Relaxed structures from a DFT study of one H2 molecule in amorphous TiSi2O6

They can include metastable forms, forms that only their symmetry keeps from distorting, and reference structures, such as a clean host or a free molecule. Many lattices were held, and may come from another functional. Learned potentials proposed many of the starting structures, and made any amorphous part.

A cell of the film (72 O, 24 Si and 12 Ti atoms), relaxed in r2SCAN+rVV10:
108
Lattice="11.8276 0.0643 -0.23 0.0642 11.7037 0.0183 -0.2289 0.0183 12.0015" pbc="T T T"
Ti 5.134 7.817 -0.066
Ti 2.189 4.882 0.009
Si 2.814 9.718 0.145
O 10.562 4.492 0.221
O 2.491 11.287 0.321
O 6.603 0.194 0.399
O 6.843 8.182 0.417
Ti 5.315 3.995 0.639
O 9.156 0.429 0.93
O 4.039 6.963 1.161
O 6.313 5.346 1.368
O 2.264 1.923 1.521
O 2.553 9.016 1.615
Si 7.763 11.747 1.621
Si 1.989 0.341 1.67
O 2.202 4.532 1.793
O 0.393 0.122 1.877
Ti 10.69 1.107 1.893
O 4.499 3.208 2.034
Ti 10.308 4.51 2.024
Ti 6.919 8.673 2.138
O 7.8 10.255 2.231
Si 2.897 3.168 2.345
Si 3.693 8.08 2.304
O 10.818 2.837 2.375
O 8.582 4.747 2.513
O 5.134 8.876 2.466
Si 7.209 5.585 2.718
O 7.35 1.095 2.783
O 7.553 7.168 2.914
O 2.942 11.48 2.912
O 11.333 5.638 3.01
O 10.067 0.492 3.493
O 3.296 7.562 3.778
O 2.672 2.989 3.92
O 5.242 0.12 3.993
O 6.376 5.122 4.029
Si 6.53 1.089 4.178
Si 3.774 11.378 4.29
O 0.634 1.415 4.537
O 10.736 8.134 4.507
O 6.171 2.602 4.56
Ti 11.04 6.333 4.653
O 0.368 10.41 4.792
Ti 11.191 0.327 4.882
O 3.654 9.904 4.922
Si 2.071 1.972 5.014
Si 6.243 4.059 5.235
Si 3.778 8.307 5.152
O 3.082 0.742 5.31
O 9.587 5.49 5.293
O 7.411 0.529 5.423
Si 11.301 9.377 5.363
O 5.332 7.97 5.509
O 10.153 10.411 5.929
O 4.863 4.217 6.083
O 0.502 6.082 6.151
O 7.483 4.264 6.278
O 1.854 2.757 6.374
O 2.888 7.763 6.38
O 6.329 10.156 6.48
Si 8.984 4.787 6.629
O 10.898 1.016 6.687
Si 6.155 8.597 6.757
O 0.326 8.719 6.837
Si 6.962 11.587 6.838
O 7.578 7.842 6.948
O 9.915 3.54 7.062
Ti 1.343 7.316 7.2
O 5.726 0.773 7.488
Ti 10.052 11.35 7.605
Si 4.57 4.351 7.676
O 9.039 5.892 7.832
O 8.246 11.413 7.802
Si 2.233 2.76 7.929
O 3.002 4.192 8.101
O 4.997 5.825 8.062
Ti 10.854 2.536 8.25
O 5.337 8.393 8.159
O 3.311 1.599 8.341
Si 8.238 7.208 8.308
O 5.383 3.184 8.476
Si 4.921 1.621 8.6
O 10.916 10.098 8.573
O 0.83 2.61 8.694
Si 5.489 7.01 9
O 1.295 7.259 9.028
O 10.215 0.944 9.144
O 9.062 8.348 9.075
O 7.055 6.774 9.331
O 10.424 3.51 9.729
Si 10.199 9.262 9.771
O 5.263 1.034 10.072
O 4.651 7.022 10.363
O 7.862 1.245 10.521
Si 0.928 7.73 10.54
O 11.193 8.204 10.472
Ti 9.491 0.591 10.844
O 9.651 10.45 10.765
O 1.717 9.081 10.966
Si 6.381 1.322 11.204
Si 11.019 3.411 11.232
O 0.791 3.653 11.423
O 1.304 6.522 11.549
O 3.687 4.467 11.575
O 10.654 1.867 11.754
O 6.149 2.794 11.834
O 4.142 9.455 11.76

A cell of the film with one added H2 (2 H, 72 O, 24 Si and 12 Ti atoms), relaxed in r2SCAN+rVV10:
110
Lattice="11.8276 0.0643 -0.23 0.0642 11.7037 0.0183 -0.2289 0.0183 12.0015" pbc="T T T"
Ti 5.122 7.828 -0.079
Ti 2.185 4.897 0.011
Si 2.803 9.734 0.139
O 10.564 4.511 0.219
O 2.489 11.305 0.319
O 6.608 0.188 0.395
O 6.834 8.181 0.399
Ti 5.307 3.993 0.644
O 9.161 0.434 0.927
H 10.074 7.939 0.955
O 4.036 6.976 1.157
O 6.31 5.336 1.377
O 2.249 1.939 1.527
O 2.553 9.031 1.61
Si 7.769 11.744 1.616
Si 1.983 0.355 1.67
H 10.145 8.076 1.686
O 2.194 4.548 1.795
O 0.387 0.131 1.876
Ti 10.688 1.122 1.892
O 4.487 3.213 2.04
Ti 10.313 4.53 2.023
Ti 6.92 8.675 2.119
O 7.81 10.252 2.223
Si 2.884 3.184 2.349
Si 3.695 8.097 2.297
O 10.814 2.854 2.37
O 5.136 8.895 2.446
O 8.589 4.769 2.515
Si 7.205 5.588 2.723
O 7.355 1.09 2.779
O 7.53 7.174 2.917
O 2.939 11.495 2.909
O 11.346 5.641 3.023
O 10.064 0.51 3.493
O 3.3 7.581 3.771
O 2.658 3.012 3.925
O 5.243 0.128 3.987
O 6.383 5.121 4.039
Si 6.537 1.086 4.175
Si 3.774 11.393 4.285
O 0.633 1.424 4.535
O 10.733 8.142 4.499
O 6.192 2.601 4.559
Ti 11.043 6.341 4.66
O 0.361 10.419 4.786
Ti 11.188 0.339 4.88
O 3.651 9.921 4.92
Si 2.067 1.986 5.016
Si 3.775 8.324 5.149
Si 6.254 4.054 5.241
O 3.086 0.762 5.304
O 9.588 5.503 5.301
O 7.414 0.517 5.418
Si 11.293 9.388 5.357
O 5.326 7.984 5.509
O 10.147 10.422 5.926
O 4.873 4.2 6.089
O 0.504 6.092 6.158
O 7.491 4.263 6.287
O 1.846 2.76 6.38
O 2.882 7.782 6.374
O 6.324 10.159 6.498
Si 8.99 4.795 6.635
O 10.9 1.025 6.687
Si 6.147 8.599 6.763
O 0.316 8.731 6.833
Si 6.963 11.591 6.84
O 7.567 7.838 6.95
O 9.929 3.553 7.064
Ti 1.34 7.334 7.201
O 5.731 0.786 7.482
Ti 10.052 11.361 7.603
Si 4.577 4.347 7.68
O 9.039 5.899 7.84
O 8.247 11.425 7.805
Si 2.236 2.762 7.933
O 3.008 4.193 8.102
O 5.006 5.824 8.054
O 5.328 8.391 8.163
O 3.314 1.6 8.34
Ti 10.861 2.545 8.253
Si 8.231 7.213 8.311
O 5.387 3.186 8.492
Si 4.924 1.622 8.602
O 10.912 10.106 8.571
O 0.837 2.613 8.704
Si 5.485 7.007 9.001
O 1.294 7.278 9.029
O 10.217 0.954 9.144
O 9.046 8.365 9.072
O 7.051 6.776 9.337
O 10.426 3.523 9.728
Si 10.189 9.272 9.767
O 5.265 1.025 10.07
O 4.641 7.012 10.359
O 7.862 1.256 10.522
Si 0.916 7.743 10.539
O 11.176 8.203 10.463
Ti 9.491 0.602 10.843
O 9.646 10.46 10.763
O 1.688 9.103 10.97
Si 6.379 1.32 11.204
Si 11.018 3.426 11.232
O 0.791 3.666 11.424
O 1.298 6.537 11.547
O 3.681 4.474 11.581
O 4.125 9.463 11.736
O 10.65 1.883 11.754
O 6.134 2.788 11.837

A cell of the film with one added H2 (2 H, 72 O, 24 Si and 12 Ti atoms), relaxed in r2SCAN+rVV10:
110
Lattice="11.8276 0.0643 -0.23 0.0642 11.7037 0.0183 -0.2289 0.0183 12.0015" pbc="T T T"
Ti 2.189 4.887 0.008
Si 2.806 9.736 0.132
O 10.553 4.5 0.222
O 2.476 11.303 0.313
O 6.599 0.191 0.418
O 6.839 8.168 0.416
Ti 5.308 3.986 0.643
O 9.157 0.422 0.929
O 4.042 6.981 1.134
O 6.306 5.326 1.386
O 2.24 1.934 1.529
O 2.55 9.028 1.599
Si 7.768 11.734 1.627
Si 1.979 0.348 1.669
O 2.204 4.544 1.794
O 0.384 0.121 1.88
Ti 10.686 1.114 1.891
O 4.488 3.194 2.033
Ti 10.305 4.514 2.026
Ti 6.915 8.663 2.135
O 7.811 10.237 2.225
Si 2.886 3.175 2.348
Si 3.691 8.091 2.283
O 10.825 2.844 2.371
O 8.58 4.74 2.523
O 5.131 8.887 2.453
Si 7.205 5.574 2.729
O 7.363 1.074 2.797
O 7.545 7.159 2.916
O 2.942 11.487 2.903
O 11.323 5.646 3.015
O 10.066 0.508 3.497
O 3.29 7.565 3.752
O 2.667 3.004 3.925
O 5.244 0.109 3.991
O 6.379 5.117 4.046
Si 6.531 1.076 4.184
Si 3.771 11.378 4.282
O 0.635 1.428 4.544
O 10.735 8.146 4.506
O 6.174 2.592 4.554
Ti 11.029 6.345 4.656
O 0.366 10.424 4.781
Ti 11.191 0.34 4.883
O 3.64 9.904 4.912
Si 2.075 1.98 5.019
Si 3.774 8.304 5.128
Si 6.25 4.042 5.243
O 3.086 0.748 5.302
O 9.575 5.512 5.308
O 7.403 0.524 5.438
Si 11.306 9.39 5.357
O 5.332 7.973 5.468
O 10.161 10.423 5.931
O 4.873 4.191 6.098
O 0.493 6.091 6.151
O 7.493 4.239 6.282
O 1.865 2.757 6.384
O 2.893 7.749 6.357
O 6.334 10.141 6.482
Si 8.983 4.789 6.637
O 10.901 1.028 6.691
Si 6.144 8.58 6.733
O 0.34 8.736 6.825
O 7.563 7.824 6.937
Si 6.963 11.569 6.85
O 9.936 3.557 7.062
Ti 1.346 7.324 7.189
O 5.721 0.735 7.515
Ti 10.061 11.36 7.607
Si 4.592 4.323 7.693
O 8.256 11.407 7.804
Si 2.242 2.753 7.94
O 9.014 5.883 7.85
O 3.023 4.179 8.119
O 5.051 5.784 8.085
O 5.294 8.361 8.11
Ti 10.861 2.546 8.253
Si 8.233 7.22 8.305
O 3.308 1.582 8.351
O 5.397 3.15 8.49
Si 4.917 1.594 8.617
O 10.942 10.117 8.574
O 0.837 2.613 8.704
Si 5.485 7.013 8.993
O 1.301 7.268 9.018
O 9.083 8.365 9.033
O 10.21 0.956 9.147
O 7.054 6.834 9.352
O 10.425 3.52 9.73
Si 10.211 9.27 9.756
H 6.299 10.135 9.954
O 5.244 1.016 10.096
H 6.985 9.913 10.144
O 4.629 7.041 10.344
O 7.85 1.233 10.525
Si 0.931 7.735 10.53
O 11.193 8.203 10.46
Ti 9.485 0.592 10.843
O 9.647 10.449 10.753
O 1.712 9.091 10.955
Si 6.372 1.311 11.218
Si 11.013 3.418 11.235
O 0.786 3.658 11.432
O 1.307 6.528 11.538
O 3.684 4.467 11.575
O 4.136 9.484 11.744
O 10.642 1.875 11.755
O 6.144 2.787 11.839
Ti 4.901 7.862 11.911

A cell of the film with one added H2 (2 H, 72 O, 24 Si and 12 Ti atoms), relaxed in r2SCAN+rVV10:
110
Lattice="11.8276 0.0643 -0.23 0.0642 11.7037 0.0183 -0.2289 0.0183 12.0015" pbc="T T T"
Ti 5.141 7.816 -0.058
Ti 2.194 4.886 0.024
O 10.569 4.503 0.228
Si 2.822 9.722 0.159
O 2.505 11.292 0.337
O 6.614 0.189 0.411
O 6.85 8.18 0.422
Ti 5.32 3.995 0.652
O 9.166 0.436 0.94
O 4.049 6.966 1.174
O 6.323 5.34 1.383
O 2.272 1.929 1.532
O 2.569 9.022 1.631
Si 7.776 11.743 1.631
Si 1.998 0.346 1.684
O 2.206 4.535 1.809
O 0.4 0.129 1.887
Ti 10.7 1.119 1.902
O 4.505 3.211 2.049
Ti 10.323 4.52 2.032
Ti 6.933 8.671 2.142
O 7.822 10.249 2.235
Si 3.708 8.084 2.318
O 10.842 2.849 2.38
Si 2.903 3.172 2.359
O 8.596 4.746 2.522
O 5.151 8.879 2.475
Si 7.223 5.582 2.73
O 7.358 1.084 2.797
O 7.567 7.166 2.92
O 2.946 11.489 2.93
O 11.345 5.653 3.016
O 10.073 0.512 3.504
O 3.313 7.564 3.79
O 2.683 2.988 3.934
O 5.246 0.128 4.012
O 6.395 5.124 4.045
Si 6.541 1.086 4.192
Si 3.779 11.383 4.308
O 10.739 8.146 4.516
O 0.639 1.426 4.553
O 6.198 2.603 4.57
Ti 11.05 6.346 4.661
O 0.369 10.423 4.799
Ti 11.194 0.34 4.893
O 3.66 9.906 4.932
Si 2.078 1.976 5.03
Si 6.263 4.058 5.25
Si 3.786 8.31 5.166
O 3.083 0.743 5.331
O 9.599 5.498 5.299
O 7.419 0.521 5.437
Si 11.304 9.39 5.372
O 5.339 7.975 5.527
O 10.157 10.424 5.94
O 4.882 4.206 6.098
O 0.508 6.097 6.163
O 7.502 4.267 6.294
O 1.863 2.766 6.387
O 2.895 7.765 6.392
O 6.327 10.159 6.505
Si 9.002 4.796 6.638
O 10.907 1.025 6.703
Si 6.162 8.599 6.776
O 0.33 8.735 6.846
Si 6.967 11.589 6.855
O 7.586 7.847 6.961
O 9.938 3.553 7.07
Ti 1.346 7.332 7.214
O 5.734 0.782 7.5
Ti 10.058 11.359 7.619
Si 4.587 4.35 7.69
O 9.059 5.903 7.838
O 8.252 11.417 7.819
Si 2.244 2.771 7.942
O 3.017 4.201 8.112
O 5.02 5.824 8.066
O 5.349 8.389 8.18
H 2.836 10.607 8.199
Ti 10.867 2.544 8.26
Si 8.251 7.214 8.319
H 3.278 10.02 8.327
O 3.318 1.609 8.355
O 5.394 3.186 8.5
Si 4.928 1.622 8.616
O 10.923 10.106 8.587
O 0.842 2.622 8.708
Si 5.506 7.003 9.015
O 1.299 7.271 9.043
O 9.066 8.359 9.087
O 10.221 0.953 9.156
O 7.073 6.769 9.344
O 10.431 3.518 9.738
Si 10.204 9.27 9.784
O 5.267 1.029 10.086
O 4.665 7.008 10.375
O 7.866 1.249 10.532
O 11.193 8.207 10.485
Si 0.929 7.736 10.556
O 9.656 10.458 10.778
Ti 9.497 0.599 10.855
O 1.713 9.087 10.989
Si 6.385 1.319 11.218
Si 11.025 3.42 11.242
O 0.798 3.656 11.436
O 3.691 4.469 11.591
O 1.306 6.525 11.561
O 10.657 1.877 11.764
O 6.149 2.79 11.848
O 4.146 9.453 11.761

A cell of the film with one added H2 (2 H, 72 O, 24 Si and 12 Ti atoms), relaxed in r2SCAN+rVV10:
110
Lattice="11.8276 0.0643 -0.23 0.0642 11.7037 0.0183 -0.2289 0.0183 12.0015" pbc="T T T"
Ti 5.136 7.828 -0.083
Ti 2.196 4.883 0.009
Si 2.81 9.725 0.139
O 10.575 4.494 0.217
O 2.493 11.296 0.319
O 6.617 0.181 0.396
O 6.844 8.188 0.402
Ti 5.319 3.985 0.643
O 9.171 0.421 0.926
O 4.056 6.975 1.156
H 10.564 8.921 1.182
O 6.324 5.328 1.374
O 2.262 1.928 1.529
O 2.561 9.021 1.609
Si 7.778 11.739 1.617
Si 1.995 0.344 1.673
O 2.206 4.537 1.794
O 0.4 0.121 1.883
Ti 10.7 1.11 1.891
H 10.891 8.876 1.851
O 4.499 3.204 2.04
Ti 10.327 4.516 2.021
Ti 6.926 8.673 2.126
O 7.814 10.249 2.231
Si 2.897 3.174 2.35
Si 3.706 8.092 2.297
O 10.834 2.842 2.37
O 8.603 4.755 2.51
O 5.144 8.893 2.459
Si 7.223 5.581 2.718
O 7.366 1.09 2.777
O 7.555 7.168 2.903
O 2.955 11.482 2.909
O 11.355 5.641 3.009
O 10.073 0.501 3.494
O 3.308 7.573 3.77
O 2.669 3.002 3.926
O 5.258 0.121 3.989
O 6.403 5.121 4.037
Si 6.549 1.084 4.174
Si 3.789 11.383 4.286
O 0.645 1.411 4.537
O 10.742 8.129 4.511
O 6.199 2.598 4.556
Ti 11.056 6.329 4.654
O 0.368 10.405 4.777
Ti 11.198 0.325 4.879
O 3.667 9.911 4.924
Si 2.078 1.974 5.016
Si 3.79 8.312 5.147
Si 6.268 4.051 5.238
O 3.099 0.751 5.303
O 9.606 5.48 5.292
O 7.428 0.52 5.418
Si 11.308 9.376 5.361
O 5.343 7.97 5.497
O 10.163 10.412 5.928
O 4.885 4.202 6.084
O 0.519 6.085 6.151
O 7.505 4.254 6.284
O 1.857 2.749 6.38
O 2.903 7.767 6.375
O 6.355 10.144 6.479
Si 9.007 4.78 6.63
O 10.916 1.013 6.689
Si 6.17 8.585 6.748
O 0.34 8.726 6.832
Si 6.979 11.578 6.834
O 7.588 7.819 6.934
O 9.942 3.537 7.062
Ti 1.357 7.323 7.198
O 5.737 0.758 7.481
Ti 10.067 11.35 7.606
Si 4.59 4.335 7.676
O 9.062 5.887 7.831
O 8.261 11.416 7.802
Si 2.249 2.748 7.933
O 3.022 4.178 8.101
O 5.017 5.81 8.06
O 5.352 8.38 8.149
O 3.326 1.585 8.338
Ti 10.875 2.531 8.253
Si 8.251 7.201 8.299
O 5.402 3.168 8.477
Si 4.936 1.605 8.596
O 10.932 10.097 8.572
O 0.85 2.601 8.706
Si 5.505 7 8.994
O 1.309 7.266 9.026
O 10.229 0.941 9.147
O 9.064 8.356 9.055
O 7.071 6.766 9.325
O 10.438 3.509 9.728
Si 10.204 9.258 9.761
O 5.278 1.015 10.067
O 4.662 7.017 10.353
O 7.874 1.243 10.523
Si 0.928 7.73 10.537
O 11.187 8.186 10.457
Ti 9.502 0.586 10.845
O 9.657 10.443 10.76
O 1.698 9.09 10.97
Si 6.39 1.311 11.203
Si 11.031 3.41 11.232
O 0.803 3.649 11.424
O 1.312 6.524 11.545
O 3.694 4.467 11.58
O 4.133 9.46 11.738
O 10.662 1.867 11.755
O 6.146 2.78 11.834

A cell of the film with one added H2 (2 H, 72 O, 24 Si and 12 Ti atoms), relaxed in r2SCAN+rVV10:
110
Lattice="11.8276 0.0643 -0.23 0.0642 11.7037 0.0183 -0.2289 0.0183 12.0015" pbc="T T T"
Ti 5.157 7.807 -0.076
Ti 2.219 4.863 0.025
O 10.579 4.47 0.241
Si 2.845 9.71 0.152
O 2.518 11.278 0.33
O 6.633 0.164 0.43
O 6.869 8.129 0.426
Ti 5.338 3.959 0.666
O 9.19 0.397 0.946
O 4.071 6.953 1.154
O 6.33 5.302 1.408
O 2.266 1.912 1.539
O 2.591 9.007 1.623
Si 7.801 11.705 1.641
Si 2.013 0.325 1.682
O 2.232 4.52 1.811
O 0.42 0.09 1.894
Ti 10.721 1.084 1.907
Ti 10.329 4.482 2.045
O 4.514 3.167 2.053
Ti 6.952 8.63 2.143
O 7.847 10.206 2.233
Si 3.729 8.064 2.304
O 10.857 2.814 2.39
Si 2.912 3.15 2.363
O 8.603 4.702 2.544
O 5.171 8.856 2.471
O 7.394 1.043 2.812
Si 7.233 5.545 2.75
O 7.583 7.129 2.931
O 2.979 11.474 2.918
O 11.345 5.614 3.036
O 10.096 0.475 3.51
O 3.332 7.537 3.774
O 2.688 2.976 3.94
O 5.278 0.083 4.013
O 6.405 5.097 4.069
Si 6.564 1.052 4.199
Si 3.804 11.358 4.299
O 10.754 8.115 4.524
O 0.664 1.391 4.557
O 6.206 2.57 4.562
Ti 11.051 6.314 4.677
O 0.389 10.39 4.802
Ti 11.216 0.309 4.899
O 3.663 9.882 4.922
Si 2.1 1.951 5.033
Si 3.801 8.285 5.15
O 3.118 0.725 5.32
Si 6.272 4.015 5.26
O 9.595 5.484 5.327
Si 11.324 9.359 5.376
O 7.437 0.506 5.455
O 5.359 7.967 5.503
O 10.18 10.395 5.946
O 4.892 4.156 6.111
O 0.517 6.062 6.171
O 7.511 4.214 6.305
O 1.883 2.728 6.397
O 2.91 7.731 6.372
O 6.33 10.15 6.517
O 10.922 1.001 6.706
Si 9 4.768 6.659
Si 6.161 8.587 6.769
O 0.353 8.703 6.847
Si 6.987 11.57 6.872
O 7.587 7.844 6.977
O 9.952 3.535 7.089
Ti 1.369 7.298 7.209
O 5.767 0.769 7.531
Ti 10.081 11.33 7.623
Si 4.598 4.32 7.701
O 8.278 11.387 7.825
O 9.024 5.87 7.864
Si 2.261 2.736 7.953
O 3.028 4.17 8.122
O 5.032 5.798 8.061
O 5.308 8.364 8.145
Ti 10.883 2.517 8.27
Si 8.241 7.2 8.335
O 3.341 1.578 8.369
O 5.408 3.17 8.527
Si 4.949 1.606 8.64
O 10.943 10.074 8.588
O 0.858 2.588 8.718
Si 5.483 6.997 9.002
O 1.331 7.245 9.038
O 9.088 8.323 9.101
O 10.243 0.923 9.164
O 7.049 6.792 9.357
O 10.448 3.488 9.75
Si 10.23 9.238 9.787
H 6.317 10.124 9.99
O 5.279 1.016 10.114
H 7.019 9.916 10.133
O 4.633 7.01 10.357
O 7.886 1.214 10.543
O 11.227 8.18 10.484
Si 0.963 7.712 10.55
O 9.679 10.424 10.783
Ti 9.519 0.567 10.862
O 1.747 9.067 10.977
Si 6.41 1.293 11.237
Si 11.042 3.392 11.253
O 0.813 3.638 11.445
O 3.716 4.438 11.595
O 1.34 6.504 11.557
O 10.68 1.846 11.773
O 4.173 9.451 11.763
O 6.186 2.765 11.87

A cell of the film with one added H2 (2 H, 72 O, 24 Si and 12 Ti atoms), relaxed in r2SCAN+rVV10:
110
Lattice="11.8276 0.0643 -0.23 0.0642 11.7037 0.0183 -0.2289 0.0183 12.0015" pbc="T T T"
Ti 2.155 4.914 -0.025
Si 2.768 9.754 0.104
O 10.536 4.52 0.182
O 2.454 11.325 0.284
O 6.578 0.209 0.359
O 6.797 8.206 0.37
Ti 5.279 4.013 0.606
H 9.757 7.367 0.694
O 9.131 0.45 0.891
O 4.009 7.001 1.123
O 6.282 5.356 1.34
H 10.058 7.614 1.332
O 2.219 1.957 1.493
Si 7.674 0.06 1.562
Si 1.953 0.373 1.636
O 2.514 9.05 1.573
O 0.358 0.148 1.845
O 2.167 4.566 1.76
Ti 10.657 1.137 1.858
O 4.459 3.23 2.001
Ti 10.281 4.55 1.987
Ti 6.878 8.7 2.092
O 7.778 10.272 2.189
O 10.772 2.871 2.334
Si 2.857 3.202 2.313
Si 3.659 8.121 2.263
O 5.096 8.925 2.421
O 8.56 4.794 2.484
O 7.326 1.112 2.742
Si 7.174 5.61 2.688
O 7.489 7.199 2.887
O 2.913 11.512 2.873
O 11.325 5.644 2.994
O 10.037 0.52 3.459
O 3.263 7.601 3.735
O 2.633 3.029 3.889
O 5.216 0.146 3.951
O 6.35 5.141 4.002
Si 6.508 1.107 4.138
Si 3.747 11.41 4.25
O 0.606 1.439 4.497
O 6.159 2.621 4.521
O 10.713 8.152 4.463
Ti 11.02 6.351 4.628
Ti 11.164 0.35 4.843
O 0.338 10.431 4.753
O 3.625 9.938 4.886
Si 2.04 2.002 4.979
Si 3.745 8.34 5.112
Si 6.223 4.073 5.204
O 3.058 0.778 5.268
O 9.562 5.517 5.266
Si 11.269 9.398 5.322
O 7.387 0.541 5.381
O 5.297 7.994 5.466
O 10.122 10.434 5.887
O 4.841 4.22 6.051
O 0.479 6.103 6.128
O 7.461 4.281 6.249
O 1.817 2.776 6.343
O 2.854 7.799 6.339
O 6.303 10.171 6.442
O 10.873 1.038 6.648
Si 8.96 4.809 6.599
Si 6.124 8.612 6.716
O 0.287 8.743 6.801
Si 6.935 11.603 6.797
O 7.543 7.851 6.907
O 9.897 3.565 7.028
Ti 1.314 7.347 7.169
O 5.698 0.791 7.443
Si 4.547 4.362 7.643
Ti 10.022 11.373 7.564
O 9.011 5.913 7.805
O 8.217 11.435 7.765
Si 2.207 2.774 7.896
O 4.972 5.839 8.021
O 2.979 4.204 8.068
O 5.304 8.408 8.116
Ti 10.832 2.558 8.216
O 3.286 1.612 8.301
Si 8.203 7.228 8.273
O 5.36 3.197 8.447
O 10.881 10.12 8.534
Si 4.896 1.633 8.561
O 0.808 2.623 8.667
Si 5.454 7.027 8.959
O 1.273 7.291 8.996
O 9.015 8.379 9.036
O 10.185 0.967 9.106
O 7.02 6.793 9.296
O 10.399 3.535 9.692
Si 10.159 9.286 9.73
O 5.238 1.04 10.03
O 4.609 7.042 10.317
O 11.148 8.216 10.42
O 7.834 1.272 10.487
Si 0.889 7.759 10.504
O 9.618 10.474 10.728
Ti 9.463 0.616 10.807
O 1.658 9.121 10.933
Si 6.35 1.339 11.166
Si 10.992 3.437 11.196
O 0.764 3.681 11.387
O 3.654 4.499 11.545
O 1.268 6.556 11.517
O 10.625 1.894 11.717
O 4.092 9.486 11.705
O 6.104 2.808 11.795
Ti 4.86 7.869 11.883

A cell of the film (72 O, 24 Si and 12 Ti atoms), relaxed in r2SCAN+rVV10:
108
Lattice="11.4199 -0.3749 0.1033 -0.3568 11.3142 0.1828 0.1033 0.1897 11.7594" pbc="T T T"
O 1.379 9.56 0.263
O 3.028 7.472 0.421
O 0.324 4.203 0.507
O 7.362 3.634 0.575
O 4.31 0.834 0.805
O 10.201 7.296 0.794
Si 2.79 9.015 0.816
O 9.388 9.765 0.758
O 6.198 10.914 0.813
O 8.912 1.294 1.033
Si 3.483 2.187 1.001
O 4.397 3.372 1.642
O 5.13 5.989 1.695
O 7.799 6.731 1.806
O 2.237 1.856 1.989
Si 0.587 4.713 2.025
Ti 9.125 10.993 2.003
Ti 7.451 2.824 2.147
O 2.138 5.251 2.118
Ti 9.628 6.707 2.436
O 2.808 9.177 2.416
Si 6.243 11.099 2.439
O 6.521 1.357 2.628
O 10.861 5.377 2.569
Ti 3.764 4.699 2.749
O 10.844 -0.013 2.947
O 7.688 10.538 2.949
Ti 6.626 6.224 3.007
O 0.502 3.459 3.072
O 5.075 10.281 3.123
O 8.976 3.034 3.165
O 6.759 4.172 3.341
Si 1.803 2.549 3.405
O 10.157 8.018 3.573
Si 3.621 9.831 3.649
O 3.036 3.461 3.913
O 8.521 5.888 4.031
O 6.348 7.695 4.05
O 4.665 5.554 4.164
O 2.794 11.055 4.257
Ti 8.322 4.163 4.389
Ti 11.403 -0.062 4.637
O 1.419 1.488 4.59
O 3.97 8.699 4.765
Si 10.659 8.119 5.11
O -0.027 9.941 5.178
Si 5.433 8.188 5.302
O 0.346 7.362 5.367
Ti 3.184 0.594 5.748
Si 4.213 5.692 5.726
O 10.193 0.498 5.839
O 2.624 6.009 5.762
O 4.906 0.164 6.054
O 8.351 3.545 6.099
O 9.375 8.081 6.127
O 6.139 9.36 6.182
O 5.099 6.934 6.283
Si 1.464 6.889 6.452
O 3.077 2.241 6.571
O 4.613 4.393 6.574
O 2.055 10.782 7.099
O 2.115 8.149 7.21
Si 5.354 10.405 7.162
Si 4.086 3.134 7.438
Si 10.013 0.396 7.45
O 0.726 5.934 7.521
Si 8.741 3.256 7.63
O 8.997 1.634 7.846
O 5.343 2.203 7.873
Ti 9.032 8.35 7.88
Si 2.599 9.495 7.939
O 4.221 9.589 8.017
O 9.933 4.263 8.053
O 9.249 10.198 8.065
O 6.416 11.196 8.102
O 11.409 0.811 8.192
Si 10.829 5.534 8.547
O 10.098 6.986 8.506
O 7.417 7.782 8.511
O 7.498 3.437 8.64
O 3.408 3.704 8.806
Ti 6.53 1.392 8.923
O 1.97 9.5 9.425
Si 0.227 1.466 9.665
O 0.601 3.008 9.994
O 5.397 0.603 10.112
O 11.282 5.211 10.075
Si 7.311 7.327 10.09
O 1.314 0.421 10.221
O 7.604 5.729 10.249
Si 3.946 3.888 10.312
O 5.548 3.558 10.383
O 10.226 0.8 10.541
O 7.707 1.808 10.488
Ti 7.291 3.966 10.493
O 10.912 9.111 10.481
Si 0.98 10.114 10.533
O 3.842 5.416 10.827
O 5.874 7.581 10.802
O 8.473 8.243 10.758
Si 11.257 3.831 10.896
O 9.678 3.338 10.969
Si 9.14 1.795 11.193
O 3.121 2.902 11.296
Si 5.25 0.031 11.6
Si 9.796 8.657 11.578
Ti 4.603 6.724 11.795
O 4.09 9.957 11.793
